Relaxed structures: Lu2PdAg

A uniaxial stress strained Lu2PdAg along [110]. Positive strain is tensile. The atoms and the rest of the lattice relaxed, so that the only stress is the imposed one.

Lu2PdAg (P4/mmm), relaxed in r2SCAN (our DFT code):
{"group": "P4/mmm", "cell": {"a": 3.464, "c": 7.008}, "sites": [["Ag", "1d", 0.5, 0.5, 0.5], ["Lu", "2g", 0, 0, 0.2398], ["Pd", "1c", 0.5, 0.5, 0]]}

Lu2PdAg (P4/mmm), relaxed in vdW-DF2 (VASP):
{"group": "P4/mmm", "cell": {"a": 3.567, "c": 7.261}, "sites": [["Ag", "1d", 0.5, 0.5, 0.5], ["Lu", "2g", 0, 0, 0.2375], ["Pd", "1c", 0.5, 0.5, 0]]}

Lu2PdAg (P4/mmm), relaxed in HSE06 (our DFT code):
{"group": "P4/mmm", "cell": {"a": 3.514, "c": 7.01}, "sites": [["Ag", "1d", 0.5, 0.5, 0.5], ["Lu", "2g", 0, 0, 0.2384], ["Pd", "1c", 0.5, 0.5, 0]]}

Lu2PdAg (P4/mmm), +0.5% uniaxial strain along [110], relaxed in r2SCAN (our DFT code):
{"group": "Cmmm", "cell": {"a": 4.891, "b": 4.923, "c": 6.995}, "sites": [["Ag", "2c", 0, 0.5, 0.5], ["Lu", "4k", 0, 0, 0.2398], ["Pd", "2b", 0, 0.5, 0]]}

Lu2PdAg (P4/mmm), +0.5% uniaxial strain along [110], relaxed in PBEsol (our DFT code):
{"group": "Cmmm", "cell": {"a": 4.852, "b": 4.882, "c": 6.932}, "sites": [["Ag", "2c", 0, 0.5, 0.5], ["Lu", "4k", 0, 0, 0.2398], ["Pd", "2b", 0, 0.5, 0]]}

Lu2PdAg (P4/mmm), +0.5% uniaxial strain along [110], relaxed in HSE06 (our DFT code):
{"group": "Cmmm", "cell": {"a": 4.962, "b": 4.995, "c": 6.999}, "sites": [["Ag", "2c", 0, 0.5, 0.5], ["Lu", "4k", 0, 0, 0.2385], ["Pd", "2b", 0, 0.5, 0]]}

Lu2PdAg (P4/mmm), +1% uniaxial strain along [110], relaxed in r2SCAN (our DFT code):
{"group": "Cmmm", "cell": {"a": 4.885, "b": 4.947, "c": 6.983}, "sites": [["Ag", "2c", 0, 0.5, 0.5], ["Lu", "4k", 0, 0, 0.2398], ["Pd", "2b", 0, 0.5, 0]]}

Lu2PdAg (P4/mmm), +1% uniaxial strain along [110], relaxed in PBEsol (our DFT code):
{"group": "Cmmm", "cell": {"a": 4.847, "b": 4.906, "c": 6.917}, "sites": [["Ag", "2c", 0, 0.5, 0.5], ["Lu", "4k", 0, 0, 0.2398], ["Pd", "2b", 0, 0.5, 0]]}

Lu2PdAg (P4/mmm), +1% uniaxial strain along [110], relaxed in HSE06 (our DFT code):
{"group": "Cmmm", "cell": {"a": 4.953, "b": 5.02, "c": 6.991}, "sites": [["Ag", "2c", 0, 0.5, 0.5], ["Lu", "4k", 0, 0, 0.2386], ["Pd", "2b", 0, 0.5, 0]]}

Lu2PdAg (P4/mmm), +1.5% uniaxial strain along [110], relaxed in r2SCAN (our DFT code):
{"group": "Cmmm", "cell": {"a": 4.878, "b": 4.972, "c": 6.972}, "sites": [["Ag", "2c", 0, 0.5, 0.5], ["Lu", "4k", 0, 0, 0.2398], ["Pd", "2b", 0, 0.5, 0]]}

Lu2PdAg (P4/mmm), +1.5% uniaxial strain along [110], relaxed in PBEsol (our DFT code):
{"group": "Cmmm", "cell": {"a": 4.842, "b": 4.93, "c": 6.904}, "sites": [["Ag", "2c", 0, 0.5, 0.5], ["Lu", "4k", 0, 0, 0.2398], ["Pd", "2b", 0, 0.5, 0]]}

Lu2PdAg (P4/mmm), +1.5% uniaxial strain along [110], relaxed in vdW-DF2 (VASP):
{"group": "Cmmm", "cell": {"a": 5.021, "b": 5.12, "c": 7.224}, "sites": [["Ag", "2c", 0, 0.5, 0.5], ["Lu", "4k", 0, 0, 0.2378], ["Pd", "2b", 0, 0.5, 0]]}

Lu2PdAg (P4/mmm), +1.5% uniaxial strain along [110], relaxed in HSE06 (our DFT code):
{"group": "Cmmm", "cell": {"a": 4.944, "b": 5.045, "c": 6.983}, "sites": [["Ag", "2c", 0, 0.5, 0.5], ["Lu", "4k", 0, 0, 0.2387], ["Pd", "2b", 0, 0.5, 0]]}

Lu2PdAg (P4/mmm), +1.5% uniaxial strain along [110], other dimensions held, relaxed in r2SCAN (our DFT code):
{"group": "Cmmm", "cell": {"a": 4.898, "b": 4.972, "c": 7.008}, "sites": [["Ag", "2c", 0, 0.5, 0.5], ["Lu", "4k", 0, 0, 0.2396], ["Pd", "2b", 0, 0.5, 0]]}

Lu2PdAg (P4/mmm), +1.5% uniaxial strain along [110], other dimensions held, relaxed in PBEsol (our DFT code):
{"group": "Cmmm", "cell": {"a": 4.857, "b": 4.93, "c": 6.949}, "sites": [["Ag", "2c", 0, 0.5, 0.5], ["Lu", "4k", 0, 0, 0.2395], ["Pd", "2b", 0, 0.5, 0]]}

Lu2PdAg (P4/mmm), +1.5% uniaxial strain along [110], other dimensions held, relaxed in HSE06 (our DFT code):
{"group": "Cmmm", "cell": {"a": 4.97, "b": 5.045, "c": 7.01}, "sites": [["Ag", "2c", 0, 0.5, 0.5], ["Lu", "4k", 0, 0, 0.2385], ["Pd", "2b", 0, 0.5, 0]]}
